Relaxed structures from a DFT study of the etch step HCl(g) → Cl (on 3 Rh) + H (on 3 Rh) (HCl breaking its H-Cl bond) on bare Rh(111)

They can include metastable forms and reference structures, such as a clean host or a free molecule. Learned potentials proposed many of the starting structures, and made any amorphous part.

A slab (ClHRh64, net moment 0.5 μB), relaxed in r2SCAN+rVV10 with the first 32 atoms held:
66
Lattice="10.7142 0 0 -5.3571 9.2788 0 0 0 22.5" pbc="T T F"
Rh 0 1.546 6
Rh 2.679 1.546 6
Rh 5.357 1.546 6
Rh 8.036 1.546 6
Rh -1.339 3.866 6
Rh 1.339 3.866 6
Rh 4.018 3.866 6
Rh 6.696 3.866 6
Rh -2.679 6.186 6
Rh 0 6.186 6
Rh 2.679 6.186 6
Rh 5.357 6.186 6
Rh -4.018 8.506 6
Rh -1.339 8.506 6
Rh 1.339 8.506 6
Rh 4.018 8.506 6
Rh 1.339 0.773 8.187
Rh 4.018 0.773 8.187
Rh 6.696 0.773 8.187
Rh 9.375 0.773 8.187
Rh 0 3.093 8.187
Rh 2.679 3.093 8.187
Rh 5.357 3.093 8.187
Rh 8.036 3.093 8.187
Rh -1.339 5.413 8.187
Rh 1.339 5.413 8.187
Rh 4.018 5.413 8.187
Rh 6.696 5.413 8.187
Rh -2.679 7.732 8.187
Rh 0 7.732 8.187
Rh 2.679 7.732 8.187
Rh 5.357 7.732 8.187
Rh 0 0.007 10.332
Rh 2.681 0.001 10.336
Rh 8.033 0.001 10.336
Rh -1.341 2.328 10.348
Rh 1.341 2.328 10.348
Rh 4.019 2.319 10.338
Rh 6.695 2.319 10.339
Rh 0 4.642 10.329
Rh 5.357 4.637 10.336
Rh -4.011 6.955 10.333
Rh 4.011 6.955 10.333
Rh 0 9.277 10.345
Rh -2.669 4.634 10.354
Rh 2.669 4.634 10.353
Rh -1.328 6.958 10.358
Rh 1.328 6.958 10.358
Rh 0 1.51 12.484
Rh 2.686 1.541 12.495
Rh 8.028 1.541 12.495
Rh 5.357 1.562 12.503
Rh -1.359 3.855 12.537
Rh 1.359 3.855 12.537
Rh 4.028 3.865 12.497
Rh 6.686 3.865 12.496
Rh -2.718 6.196 12.491
Rh 2.718 6.196 12.491
Rh 5.357 6.188 12.491
Rh -4.02 8.502 12.49
Rh -1.366 8.532 12.521
Rh 1.366 8.532 12.521
Rh 4.02 8.502 12.49
Rh 0 6.172 12.573
H 0.001 7.771 13.485
Cl 0.002 4.521 14.43
